Relaxed point defects in GeI4Cu2 (P-3m1)

Each is one defect in a periodic cell, named by the atoms that it adds and removes. Nearby atoms may have rearranged, and its site needn't be the most stable one. Unless it was free, the lattice is the bulk crystal's, which may come from another functional.

One interstitial H atom (Cu14Ge7HI28, charge +1), relaxed in r2SCAN+rVV10:
50
Lattice="-8.2927 -7.1817 0 -10.3659 3.5909 0 0 0 -14.1365" pbc="T T T"
I -12.422 -4.794 -12.371
I -14.521 -1.199 -12.366
I -10.356 -1.196 -12.38
I -6.226 -1.199 -12.371
I -2.07 -1.18 -12.367
I -8.289 -4.788 -12.346
I -8.295 2.413 -12.349
I -12.402 -2.435 -9.069
I -4.187 -2.44 -9.064
I -10.374 1.105 -9.053
I -6.244 1.062 -9.058
I -16.529 -2.487 -8.879
I -8.309 -2.538 -8.861
I -10.412 -6.06 -8.85
Cu -12.586 -4.775 -7.901
Cu -14.389 -1.198 -7.898
Cu -8.279 -4.919 -7.77
Cu -2.105 -1.428 -7.839
Cu -6.205 -1.289 -7.756
Cu -8.281 2.145 -7.838
Cu -10.396 -1.254 -7.749
H -8.269 -6.205 -6.746
Cu -12.501 -2.363 -6.481
Cu -4.144 -2.347 -6.465
Cu -10.37 1.184 -6.484
Cu -6.149 1.301 -6.48
Cu -8.316 -2.044 -6.298
Cu -9.933 -5.946 -6.212
Cu -16.993 -2.359 -6.224
I -12.308 -4.763 -5.316
I -14.624 -1.189 -5.32
I -8.281 2.42 -5.251
I -2.043 -1.164 -5.242
I -10.49 -1.101 -5.169
I -6.149 -1.056 -5.195
I -8.273 -4.394 -4.88
I -10.374 -6.018 -1.801
I -16.578 -2.426 -1.795
I -12.45 -2.418 -1.802
I -8.295 -2.363 -1.788
I -4.151 -2.424 -1.806
I -10.379 1.186 -1.791
I -6.217 1.187 -1.809
Ge -14.51 -3.602 -0.025
Ge -10.375 -3.605 -0.004
Ge -6.212 -3.607 -0.002
Ge -12.441 -0.005 -0.024
Ge -8.292 0.017 -0.006
Ge -4.15 -0.015 -0.024
Ge -0.005 -0.005 -0.001

One interstitial H atom (Cu14Ge7HI28, charge -1), loosely relaxed in r2SCAN+rVV10:
50
Lattice="-8.2927 -7.1817 0 -10.3659 3.5909 0 0 0 -14.1365" pbc="T T T"
Ge -8.277 -7.166 -12.782
I -6.192 -1.204 -12.46
I -12.317 -4.783 -12.444
I -14.59 -1.27 -12.443
I -10.407 -1.065 -12.432
I -8.295 -4.33 -12.3
I -2.452 -1.377 -12.3
I -7.891 2.174 -12.305
H -18.646 -3.583 -11.19
I -10.388 -5.995 -8.974
I -16.592 -2.424 -8.979
I -12.441 -2.405 -8.973
I -8.295 -2.384 -8.967
I -4.17 -2.43 -8.96
I -10.381 1.196 -8.971
I -6.206 1.176 -8.966
Cu -12.455 -4.804 -7.751
Cu -8.296 -4.802 -7.79
Cu -6.218 -1.199 -7.76
Cu -2.102 -1.196 -7.753
Cu -8.287 2.368 -7.764
Cu -14.543 -1.242 -7.75
Cu -10.347 -1.19 -7.75
Cu -10.379 -5.958 -6.387
Cu -16.563 -2.383 -6.392
Cu -12.436 -2.394 -6.391
Cu -8.304 -2.382 -6.396
Cu -4.133 -2.415 -6.395
Cu -10.367 1.202 -6.391
Cu -6.209 1.219 -6.39
I -12.428 -4.779 -5.178
I -8.287 -4.782 -5.212
I -14.503 -1.195 -5.179
I -10.37 -1.178 -5.186
I -6.211 -1.188 -5.202
I -2.064 -1.179 -5.187
I -8.288 2.409 -5.194
I -12.426 -2.394 -1.926
I -8.266 -2.414 -1.922
I -4.142 -2.368 -1.919
I -6.262 1.185 -1.912
I -10.322 -5.984 -1.765
I -16.604 -2.433 -1.77
I -10.38 1.228 -1.76
Ge -10.372 -3.634 -0.17
Ge -14.549 -3.546 -0.179
Ge -12.384 0.031 -0.164
Ge -6.192 -3.608 -0.134
Ge -8.317 -0.009 -0.115
Ge -4.127 0.042 -0.132

One interstitial H atom (Cu14Ge7HI28, atomic moments summing to 0.8 μB), loosely relaxed in r2SCAN+rVV10:
50
Lattice="-8.2927 -7.1817 0 -10.3659 3.5909 0 0 0 -14.1365" pbc="T T T"
Ge -8.281 0.033 -14.132
I -8.278 -4.757 -12.359
I -12.425 -4.748 -12.387
I -14.494 -1.159 -12.373
I -10.342 -1.155 -12.365
I -6.197 -1.163 -12.361
I -2.052 -1.189 -12.374
I -8.276 2.462 -12.364
I -10.658 -6.085 -9.19
I -12.402 -2.414 -9.021
I -4.164 -2.436 -9.003
I -6.347 1.057 -8.998
I -8.275 -2.595 -8.88
I -16.422 -2.46 -8.823
I -10.427 1.133 -8.847
Cu -8.455 -5.124 -8.148
Cu -12.637 -4.796 -7.943
Cu -10.325 -1.36 -7.75
Cu -2.192 -1.159 -7.754
Cu -6.206 -1.316 -7.738
Cu -14.34 -1.138 -7.738
Cu -8.281 2.298 -7.703
H -8.661 -6.568 -7.237
Cu -17.645 -2.92 -6.387
Cu -4.133 -2.428 -6.391
Cu -12.37 -2.254 -6.392
Cu -6.103 1.297 -6.419
Cu -9.955 -6.013 -6.28
Cu -8.241 -2.24 -6.297
Cu -10.276 1.485 -6.292
I -12.195 -4.757 -5.387
I -14.417 -1.169 -5.177
I -6.108 -1.07 -5.178
I -10.311 -1.032 -5.194
I -2.09 -1.179 -5.144
I -8.109 2.441 -5.07
I -8.139 -4.511 -4.921
I -10.362 -5.959 -1.786
I -16.58 -2.359 -1.824
I -12.423 -2.398 -1.809
I -4.126 -2.392 -1.804
I -8.286 -2.34 -1.768
I -10.353 1.233 -1.79
I -6.189 1.209 -1.802
Ge -8.265 -7.144 0.001
Ge -14.504 -3.557 -0.027
Ge -10.366 -3.552 -0.024
Ge -6.216 -3.568 0.001
Ge -12.422 0.035 -0.019
Ge -4.12 0.022 -0.038
